Relaxed structures: In0.0625Al0.9375As/Al0.1875Ga0.8125As0.0625Sb0.9375 on InP(001)

Each layer is strained to the substrate's lattice, and an alloy is one quasirandom cell.

Bulk Al0.1875Ga0.8125As0.0625Sb0.9375, strained in its (001) plane (3 Al, 1 As, 13 Ga and 15 Sb atoms), relaxed in r2SCAN+rVV10:
32
Lattice="8.3226 0 0 0 8.3226 0 0 0 12.5501" pbc="T T T"
Ga 4.175 0.002 0.767
Al 8.312 0.001 0.763
Ga 0.002 4.161 0.78
Ga 4.158 4.162 0.787
Sb 6.24 4.162 2.349
Sb 2.088 0.002 2.368
Sb 6.238 0 2.364
Sb 2.081 4.161 2.352
Ga 2.087 2.103 3.945
Ga 6.236 2.087 3.923
Ga 2.087 6.222 3.947
Ga 6.236 6.236 3.925
Sb 4.175 2.103 5.518
Sb 8.31 2.108 5.502
Sb 4.178 6.22 5.522
Sb 8.307 6.217 5.507
Ga 4.159 0.003 7.056
Al 8.321 0.005 7.055
Ga 4.25 4.159 7.14
Ga 8.237 4.159 7.135
Sb 2.087 -0.001 8.642
Sb 6.233 0.005 8.632
Sb 2.084 4.163 8.632
As 6.241 4.152 8.611
Ga 6.235 2.18 10.111
Al 6.235 6.125 10.097
Ga 2.087 2.088 10.203
Ga 2.087 6.236 10.211
Sb 4.181 2.1 11.746
Sb 8.301 2.103 11.729
Sb 8.299 6.222 11.734
Sb 4.183 6.225 11.752

A superlattice of the two layers (26 Al, 25 As, 20 Ga, 2 In and 23 Sb atoms), relaxed in r2SCAN:
96
Lattice="8.3226 0 0 0 8.3226 0 0 0 35.323" pbc="T T T"
In 0.001 0 0.694
Al 4.161 -0.001 0.735
Al 0.004 4.162 0.717
Al 4.157 4.162 0.719
As 2.08 4.161 2.097
As 6.243 4.162 2.089
As 2.167 0 2.176
As 6.156 0 2.174
Al 2.093 2.093 3.486
Al 6.23 2.094 3.483
Al 2.093 6.229 3.487
Al 6.23 6.229 3.484
As -0.001 2.081 4.829
As 4.162 2.092 4.85
As -0.001 6.242 4.829
As 4.162 6.231 4.85
Al 0 0 6.196
Al 4.162 0 6.199
Al 0 4.161 6.193
Al 4.161 4.161 6.196
As 2.091 4.161 7.541
As 6.231 4.161 7.541
As 2.08 0 7.563
As 6.243 0 7.563
Al 2.095 2.094 8.908
Al 6.227 2.094 8.907
Al 2.095 6.228 8.909
Al 6.227 6.228 8.907
As -0.001 2.176 10.216
As -0.001 6.146 10.216
As 4.162 2.08 10.296
As 4.162 6.243 10.296
In -0.001 0 11.677
Al 4.162 0 11.669
Al 4.163 4.161 11.663
Al 8.321 4.161 11.667
As 2.085 4.161 13.031
As 6.238 4.161 13.039
As 2.184 0 13.126
As 6.139 0 13.129
Al 2.102 2.102 14.423
Al 6.222 2.099 14.432
Al 2.102 6.221 14.423
Al 6.222 6.224 14.432
As 0.005 2.083 15.754
As 4.157 2.097 15.803
As 0.005 6.24 15.754
As 4.157 6.227 15.802
Al 0.016 0 17.119
Ga 0.001 4.162 17.135
Ga 4.15 0 17.171
Ga 4.16 4.162 17.175
Sb 6.252 0 18.712
Sb 2.073 4.164 18.723
Sb 6.249 4.162 18.718
Sb 2.073 0 18.768
Ga 2.082 2.11 20.318
Ga 6.241 2.08 20.278
Ga 2.082 6.215 20.324
Ga 6.241 6.243 20.279
Sb 4.18 2.105 21.874
Sb 8.304 2.109 21.866
Sb 4.183 6.22 21.879
Sb 8.301 6.216 21.872
Ga 4.16 0.004 23.411
Al 8.319 0.004 23.412
Ga 4.254 4.159 23.497
Ga 8.232 4.159 23.495
Sb 6.234 0.006 24.985
Sb 2.083 4.164 24.985
As 6.242 4.154 24.968
Sb 2.084 8.322 24.992
Al 6.239 6.128 26.446
Ga 6.238 2.182 26.46
Ga 2.083 2.086 26.553
Ga 2.083 6.238 26.561
Sb 4.184 2.095 28.084
Sb 8.297 2.106 28.083
Sb 4.186 6.231 28.09
Sb 8.296 6.217 28.09
Ga 4.191 0.003 29.66
Al 8.298 0.001 29.659
Ga 0.003 4.16 29.696
Ga 4.158 4.161 29.659
Sb 2.091 0.003 31.229
Sb 2.103 4.159 31.243
Sb 6.219 4.161 31.241
Sb 6.236 0 31.281
Ga 2.111 2.083 32.816
Ga 6.212 2.097 32.832
Ga 2.11 6.24 32.812
Ga 6.212 6.225 32.831
Sb 0.004 2.169 34.341
Sb 0.005 6.154 34.339
Sb 4.157 2.076 34.441
Sb 4.156 6.247 34.44
